Relaxed structures from a DFT study of Se on Ge's site at the extrinsic stacking fault on (111) in Ge (Fd-3m)

They can include metastable forms, forms that only their symmetry keeps from distorting, and reference structures, such as a clean host or a free molecule. Many lattices were held, and may come from another functional. Learned potentials proposed many of the starting structures, and made any amorphous part.

A periodic cell with the fault and a point defect at one site (167 Ge and 1 Se atoms), relaxed in r2SCAN:
168
Lattice="12.0491 -6.9566 0 0 13.9131 0 0 0 22.9983" pbc="T T T"
Ge 6.024 -3.478 2.437
Ge 10.036 -3.479 2.444
Ge 4.023 0.004 2.445
Ge 8.035 -0.002 2.44
Ge 2.018 3.477 2.444
Ge 6.029 3.478 2.437
Ge 10.046 3.471 2.444
Ge 0.003 6.951 2.437
Ge 4.019 6.954 2.44
Ge 8.031 6.96 2.444
Ge 2.007 10.426 2.444
Ge 0.002 -0.002 2.608
Ge 8.03 -4.636 3.263
Ge 2.034 -1.174 3.28
Ge 6.03 -1.161 3.262
Ge 10.043 -1.159 3.261
Ge 0.003 2.344 3.28
Ge 4.025 2.321 3.264
Ge 8.034 2.316 3.261
Ge 2.012 5.798 3.262
Ge 6.026 5.795 3.262
Ge 10.022 5.783 3.281
Ge 0.002 9.267 3.263
Ge 4.021 9.272 3.261
Ge 8.035 -4.639 5.72
Ge 2.02 -1.166 5.731
Ge 6.027 -1.163 5.72
Ge 10.044 -1.16 5.719
Ge 0.003 2.328 5.731
Ge 4.02 2.318 5.721
Ge 8.034 2.318 5.719
Ge 2.009 5.796 5.72
Ge 6.027 5.794 5.72
Ge 10.034 5.79 5.732
Ge 0.003 9.272 5.72
Ge 4.02 9.273 5.719
Ge 10.045 -5.799 6.536
Ge 8.037 -2.319 6.539
Ge 2.011 1.158 6.537
Ge 6.029 1.157 6.538
Ge 10.042 1.157 6.538
Ge 4.019 4.638 6.538
Ge 2.013 8.114 6.539
Ge 6.027 8.114 6.538
Ge 0.004 11.594 6.536
Ge 0.001 4.648 6.554
Ge 8.027 4.631 6.554
Ge 4.029 11.586 6.553
Ge 10.045 -5.798 9.015
Ge 4.026 -2.324 9.029
Ge 8.037 -2.32 9.018
Ge 2.012 1.158 9.017
Ge 6.029 1.158 9.018
Ge 10.044 1.158 9.018
Ge 0.003 4.644 9.03
Ge 4.02 4.637 9.017
Ge 8.03 4.633 9.03
Ge 2.012 8.114 9.018
Ge 6.028 8.114 9.018
Ge 0.004 11.593 9.016
Ge 8.035 -4.64 9.838
Ge 2.012 -1.162 9.837
Ge 6.031 -1.159 9.842
Ge 10.04 -1.159 9.842
Ge 0.003 2.318 9.837
Ge 4.02 2.317 9.838
Ge 8.036 2.313 9.842
Ge 2.015 5.797 9.842
Ge 6.024 5.797 9.842
Ge 10.043 5.795 9.837
Ge 0.003 9.274 9.838
Ge 4.019 9.269 9.842
Ge 8.036 -4.638 12.292
Ge 2.012 -1.16 12.29
Ge 6.03 -1.158 12.292
Ge 10.042 -1.16 12.291
Ge 0.004 2.317 12.29
Ge 4.022 2.318 12.292
Ge 8.038 2.314 12.292
Ge 2.015 5.796 12.292
Ge 6.026 5.799 12.291
Ge 10.045 5.796 12.29
Ge 0.004 9.273 12.292
Ge 4.019 9.271 12.291
Ge 6.024 -3.478 13.107
Ge 10.045 -3.479 13.109
Ge 0.003 -0.002 13.112
Ge 4.02 -0.002 13.111
Ge 8.037 -0.002 13.116
Ge 2.011 3.476 13.11
Ge 6.032 3.479 13.106
Ge 10.044 3.477 13.11
Ge 0.003 6.951 13.106
Ge 4.02 6.955 13.116
Ge 8.036 6.954 13.11
Ge 2.013 10.433 13.11
Ge 6.022 -3.477 15.583
Ge 10.043 -3.478 15.588
Ge 0.003 -0.002 15.592
Ge 4.021 -0.001 15.589
Ge 8.035 -0.002 15.595
Ge 2.012 3.478 15.589
Ge 6.033 3.48 15.582
Ge 10.043 3.474 15.589
Ge 0.002 6.949 15.582
Ge 4.019 6.955 15.595
Ge 8.033 6.956 15.589
Ge 2.011 10.431 15.589
Ge 8.03 -4.635 16.4
Ge 2.013 -1.162 16.41
Ge 6.027 -1.162 16.413
Ge 10.045 -1.16 16.413
Ge 0.003 2.32 16.409
Ge 4.027 2.322 16.401
Ge 8.036 2.318 16.413
Ge 2.01 5.796 16.413
Ge 6.028 5.795 16.413
Ge 10.043 5.795 16.41
Ge 0.003 9.266 16.4
Ge 4.02 9.275 16.413
Ge 8.026 -4.633 18.858
Ge 2.018 -1.167 18.869
Ge 6.028 -1.161 18.872
Ge 10.041 -1.158 18.872
Ge 0.002 2.326 18.869
Ge 4.028 2.323 18.858
Ge 8.033 2.314 18.872
Ge 2.011 5.797 18.871
Ge 6.023 5.795 18.872
Ge 10.034 5.79 18.87
Ge 0.003 9.263 18.858
Ge 4.02 9.271 18.872
Ge 10.036 -5.795 19.66
Ge 4.025 -2.325 19.692
Ge 8.037 -2.321 19.693
Ge 2.018 1.162 19.658
Ge 6.024 1.157 19.694
Ge 10.044 1.161 19.694
Ge 0.002 4.643 19.691
Ge 4.016 4.635 19.694
Ge 8.028 4.632 19.69
Ge 2.01 8.117 19.693
Ge 6.03 8.114 19.694
Ge 0.002 11.584 19.661
Ge 9.911 -5.72 22.093
Ge 4.025 -2.324 22.15
Ge 2.146 1.235 22.091
Ge 0.003 4.643 22.149
Ge 8.029 4.633 22.148
Ge 0.005 11.438 22.094
Ge 8.03 -2.313 22.15
Ge 6.036 1.159 22.152
Ge 10.042 1.151 22.153
Ge 4.024 4.643 22.152
Ge 2.014 8.106 22.15
Ge 6.02 8.116 22.153
Ge 6.034 -3.482 22.975
Ge 10.038 -3.451 22.982
Se 0.006 0.001 22.975
Ge 4.045 -0.01 22.983
Ge 8.035 -0.003 22.978
Ge 2.016 3.503 22.983
Ge 6.022 3.474 22.976
Ge 10.023 3.461 22.982
Ge 8.012 6.945 22.982
Ge 0.004 6.962 22.976
Ge 4.018 6.955 22.978
Ge 2.033 10.414 22.983
